Relaxed structures: Pnma YCuS2(001) on P63/m Si3N4(0001)

2 cells of YCuS2(001) on 2 of Si3N4(0001), with [010] along [11-20]; the film is strained by −1.8% and −3.4% in the plane and +2.2% along its normal. The learned potential PET-MAD placed the film on the substrate, for up to three pairs of terminations. DFT then relaxed up to 6 Å on each side of the interface, with the rest of the substrate held and the rest of the film rigid, and the same atoms of each slab alone.

The interface (24 Cu, 104 N, 48 S, 78 Si and 24 Y atoms), relaxed in r2SCAN+rVV10:
278
Lattice="7.5971 0 0 0 13.1585 0 0 0 53.76" pbc="T T F"
N 7.593 4.39 7.086
N 3.795 10.969 7.086
N 5.223 0.261 7.279
N 1.411 1.934 7.286
N 4.756 4.396 7.283
N 1.424 6.84 7.279
N 5.209 8.513 7.286
N 0.958 10.975 7.283
Si 1.431 5.266 7.55
Si 5.229 11.845 7.55
Si 0.042 2.711 7.553
Si 6.116 5.187 7.555
Si 3.841 9.29 7.553
Si 2.318 11.767 7.555
Si 5.189 1.179 8.684
Si 2.226 1.498 8.686
N 3.799 2.194 8.742
Si 3.978 3.906 8.687
Si 1.39 7.758 8.684
Si 6.024 8.077 8.686
N 0.001 8.774 8.742
Si 0.179 10.485 8.687
N 6.558 2.274 8.782
N 2.345 4.546 8.784
N 6.282 6.343 8.785
N 2.759 8.853 8.782
N 6.143 11.126 8.784
N 2.483 12.922 8.785
N 5.251 0.237 10.205
N 1.377 1.915 10.205
N 4.764 4.431 10.206
N 7.595 4.386 10.203
N 1.452 6.817 10.205
N 5.175 8.494 10.205
N 0.966 11.01 10.206
N 3.797 10.965 10.203
Si 7.412 2.654 10.257
Si 1.589 5.095 10.259
Si 6.187 5.412 10.259
Si 3.613 9.233 10.257
Si 5.388 11.674 10.259
Si 2.388 11.991 10.259
Si 5.178 1.157 11.668
Si 2.211 1.518 11.668
N 3.799 2.193 11.672
N 6.574 2.185 11.682
Si 4.006 3.905 11.668
N 2.416 4.599 11.682
N 6.203 6.373 11.683
Si 1.379 7.736 11.668
Si 6.01 8.098 11.668
N 0 8.772 11.672
N 2.776 8.765 11.682
Si 0.208 10.485 11.668
N 6.214 11.178 11.682
N 2.404 12.953 11.683
N 5.205 0.201 13.124
N 1.37 1.972 13.124
Si 7.382 2.672 13.124
N 0 4.386 13.124
N 4.821 4.407 13.124
Si 1.592 5.057 13.124
Si 6.22 5.43 13.124
N 1.406 6.78 13.124
N 5.169 8.551 13.124
Si 3.583 9.251 13.124
N 1.022 10.986 13.124
N 3.799 10.965 13.124
Si 5.391 11.636 13.124
Si 2.421 12.009 13.124
Si 5.176 1.149 14.575
Si 2.206 1.522 14.575
N 3.799 2.193 14.575
N 6.575 2.172 14.575
Si 4.014 3.907 14.575
N 2.428 4.608 14.575
N 6.191 6.378 14.575
Si 1.377 7.729 14.575
Si 6.005 8.101 14.575
N 0 8.772 14.575
N 2.776 8.752 14.575
Si 0.215 10.487 14.575
N 6.227 11.187 14.575
N 2.393 12.958 14.575
N 5.205 0.201 16.027
N 1.37 1.972 16.027
Si 7.382 2.672 16.027
N 0 4.386 16.027
N 4.821 4.407 16.027
Si 1.592 5.057 16.027
Si 6.22 5.43 16.027
N 1.406 6.78 16.027
N 5.169 8.551 16.027
Si 3.583 9.251 16.027
N 1.022 10.986 16.027
N 3.799 10.965 16.027
Si 5.391 11.636 16.027
Si 2.421 12.009 16.027
Si 5.176 1.149 17.478
Si 2.206 1.522 17.478
N 3.799 2.193 17.478
N 6.575 2.172 17.478
Si 4.014 3.907 17.478
N 2.428 4.608 17.478
N 6.191 6.378 17.478
Si 1.377 7.729 17.478
Si 6.005 8.101 17.478
N 0 8.772 17.478
N 2.776 8.752 17.478
Si 0.215 10.487 17.478
N 6.227 11.187 17.478
N 2.393 12.958 17.478
N 5.205 0.201 18.929
N 1.37 1.972 18.929
Si 7.382 2.672 18.929
N 0 4.386 18.929
N 4.821 4.407 18.929
Si 1.592 5.057 18.929
Si 6.22 5.43 18.929
N 1.406 6.78 18.929
N 5.169 8.551 18.929
Si 3.583 9.251 18.929
N 1.022 10.986 18.929
N 3.799 10.965 18.929
Si 5.391 11.636 18.929
Si 2.421 12.009 18.929
Si 5.177 1.149 20.381
Si 2.209 1.501 20.381
N 3.797 2.189 20.384
N 6.574 2.183 20.373
Si 4.006 3.903 20.386
N 2.419 4.6 20.369
N 6.194 6.379 20.369
Si 1.375 7.741 20.387
Si 6.009 8.108 20.391
N 2.776 8.76 20.37
N 7.596 8.78 20.377
Si 0.208 10.498 20.396
N 6.213 11.195 20.4
N 2.401 12.94 20.396
N 5.217 0.228 21.845
N 1.374 1.927 21.833
Si 7.416 2.675 21.799
N 4.764 4.43 21.849
N 7.592 4.4 21.837
Si 1.582 5.1 21.785
Si 6.185 5.418 21.79
N 1.442 6.815 21.846
N 5.176 8.509 21.85
Si 3.606 9.237 21.801
N 0.979 10.996 21.854
N 3.802 10.958 21.867
Si 5.391 11.658 21.866
Si 2.396 11.983 21.859
N 6.557 2.27 23.238
Si 5.174 1.216 23.285
Si 2.218 1.486 23.311
N 3.78 2.218 23.325
N 2.336 4.559 23.259
N 6.25 6.339 23.263
N 2.774 8.812 23.27
N 7.586 8.753 23.306
N 2.457 12.924 23.341
Si 3.96 3.934 23.36
Si 1.39 7.754 23.371
Si 6.009 8.076 23.371
Si 0.198 10.469 23.37
N 6.188 11.19 23.357
Si 1.375 5.229 24.478
Si 6.111 5.204 24.501
Si 3.846 9.334 24.483
N 5.29 0.317 24.718
N 1.372 1.98 24.69
Si 7.447 2.615 24.66
N 1.005 10.9 24.745
Si 2.318 11.837 24.71
N 4.74 4.415 24.782
N 1.378 6.805 24.774
N 5.188 8.495 24.778
Si 5.384 11.8 24.767
N 3.841 10.982 24.913
N 7.551 4.37 24.977
Cu 6.269 1.088 26.139
Cu 2.229 1.656 26.396
S 2.19 12.561 26.874
S 6.042 11.925 27.022
S 4.051 2.464 27.329
S 0.059 2.272 27.401
Y 4.094 13.142 28.533
Y 0.267 12.999 28.601
Y 2.081 3.314 28.909
Y 5.819 3.371 29.004
Cu 0.185 8.823 29.911
Cu 3.988 8.864 29.907
S 2.105 1.072 30.337
S 2.094 7.756 30.342
S 5.878 7.75 30.338
S 3.982 11.057 30.323
S 5.916 1.091 30.369
S 0.198 4.414 30.381
S 0.194 11.008 30.365
S 3.903 4.383 30.456
Cu 3.976 2.215 31.227
Cu 0.207 2.263 31.213
Y 5.875 10.104 31.948
Y 0.189 6.572 31.976
Y 3.985 6.58 31.978
Y 2.1 10.099 31.953
Cu 2.081 1.156 32.715
Cu 5.888 1.161 32.73
S 2.086 5.638 33.538
S 5.885 5.638 33.538
S 0.189 2.289 33.564
S 3.988 2.289 33.564
S 0.19 8.868 33.551
S 3.988 8.868 33.551
S 2.087 12.218 33.578
S 5.885 12.218 33.578
Cu 2.09 7.752 34.376
Cu 5.888 7.752 34.376
Y 0.188 13.139 35.15
Y 3.987 13.139 35.15
Y 2.09 3.502 35.152
Y 5.889 3.502 35.152
Cu 0.191 8.889 35.921
Cu 3.99 8.889 35.921
S 2.088 1.194 36.736
S 5.886 1.194 36.736
S 0.19 4.423 36.725
S 3.989 4.423 36.725
S 2.088 7.773 36.746
S 5.887 7.773 36.746
S 0.191 11.001 36.757
S 3.99 11.001 36.757
Cu 0.19 2.308 37.56
Cu 3.988 2.308 37.56
Y 0.186 6.561 38.332
Y 3.985 6.561 38.332
Y 2.09 10.083 38.331
Y 5.888 10.083 38.331
Cu 2.089 1.171 39.105
Cu 5.887 1.171 39.105
S 0.189 2.289 39.931
S 3.988 2.289 39.931
S 2.086 5.638 39.905
S 5.885 5.638 39.905
S 0.19 8.868 39.917
S 3.988 8.868 39.917
S 2.087 12.218 39.944
S 5.885 12.218 39.944
Cu 2.09 7.75 40.758
Cu 5.889 7.75 40.758
Y 2.089 3.515 41.496
Y 5.888 3.515 41.496
Y 0.188 13.132 41.518
Y 3.986 13.132 41.518
Cu 0.187 8.887 42.293
Cu 3.986 8.887 42.293
S 2.087 1.159 43.131
S 5.886 1.159 43.131
S 0.19 4.44 43.098
S 3.988 4.44 43.098
S 2.087 7.715 43.125
S 5.886 7.715 43.125
S 0.188 11.021 43.167
S 3.986 11.021 43.167
Cu 0.187 2.267 43.542
Cu 3.986 2.267 43.542
Y 2.086 9.898 44.588
Y 5.884 9.898 44.588
Y 0.184 6.413 44.888
Y 3.982 6.413 44.888
S 0.188 9.018 46.334
S 3.986 9.018 46.334
S 2.082 5.652 46.467
S 5.881 5.652 46.467
Cu 2.087 7.835 46.732
Cu 5.886 7.835 46.732

The strained slab of Pnma YCuS2(001) alone (24 Cu, 48 S and 24 Y atoms), relaxed in r2SCAN+rVV10:
96
Lattice="7.5971 0 0 0 13.1585 0 0 0 33.6" pbc="T T F"
Cu 2.056 1.229 6.791
Cu 5.856 1.229 6.791
S 2.057 12.194 7.059
S 5.856 12.193 7.059
S 0.158 2.383 7.207
S 3.956 2.383 7.208
Y 0.158 12.969 8.634
Y 3.957 12.969 8.633
Y 2.057 3.276 8.954
Y 5.856 3.276 8.954
Cu 0.159 8.803 10.01
Cu 3.958 8.804 10.01
S 2.058 1.093 10.427
S 5.856 1.093 10.427
S 0.158 4.399 10.375
S 3.957 4.399 10.375
S 2.058 7.711 10.406
S 5.857 7.711 10.406
S 0.16 10.985 10.441
S 3.958 10.986 10.441
Cu 0.159 2.268 11.26
Cu 3.957 2.268 11.258
Y 0.158 6.525 12.033
Y 3.957 6.524 12.033
Y 2.059 10.063 12.034
Y 5.857 10.063 12.034
Cu 2.059 1.132 12.779
Cu 5.857 1.133 12.78
S 0.16 2.254 13.626
S 3.958 2.254 13.626
S 2.057 5.603 13.6
S 5.856 5.603 13.6
S 0.161 8.833 13.613
S 3.959 8.833 13.613
S 2.057 12.183 13.64
S 5.856 12.183 13.64
Cu 2.06 7.717 14.438
Cu 5.859 7.717 14.438
Y 2.061 3.467 15.214
Y 5.859 3.467 15.214
Y 0.159 13.104 15.212
Y 3.957 13.104 15.212
Cu 0.162 8.854 15.983
Cu 3.96 8.854 15.983
S 2.059 1.159 16.798
S 5.857 1.159 16.798
S 0.161 4.388 16.787
S 3.959 4.388 16.787
S 2.059 7.738 16.808
S 5.858 7.738 16.808
S 0.162 10.966 16.819
S 3.96 10.966 16.819
Cu 0.161 2.273 17.622
Cu 3.959 2.273 17.622
Y 0.157 6.526 18.394
Y 3.956 6.526 18.394
Y 2.06 10.048 18.393
Y 5.859 10.048 18.393
Cu 2.059 1.136 19.167
Cu 5.858 1.136 19.167
S 0.16 2.254 19.993
S 3.958 2.254 19.993
S 2.057 5.603 19.967
S 5.856 5.603 19.967
S 0.161 8.833 19.979
S 3.959 8.833 19.979
S 2.057 12.183 20.006
S 5.856 12.183 20.006
Cu 2.061 7.715 20.82
Cu 5.86 7.715 20.82
Y 2.06 3.481 21.558
Y 5.858 3.481 21.558
Y 0.158 13.097 21.58
Y 3.957 13.097 21.58
Cu 0.158 8.852 22.355
Cu 3.957 8.852 22.355
S 2.058 1.124 23.193
S 5.856 1.124 23.193
S 0.16 4.405 23.16
S 3.959 4.405 23.16
S 2.058 7.68 23.187
S 5.856 7.68 23.187
S 0.158 10.986 23.229
S 3.957 10.986 23.229
Cu 0.158 2.232 23.604
Cu 3.956 2.232 23.604
Y 2.056 9.863 24.65
Y 5.855 9.863 24.65
Y 0.154 6.378 24.95
Y 3.953 6.378 24.95
S 0.158 8.983 26.396
S 3.957 8.983 26.396
S 2.053 5.617 26.529
S 5.851 5.617 26.529
Cu 2.058 7.8 26.794
Cu 5.856 7.8 26.794
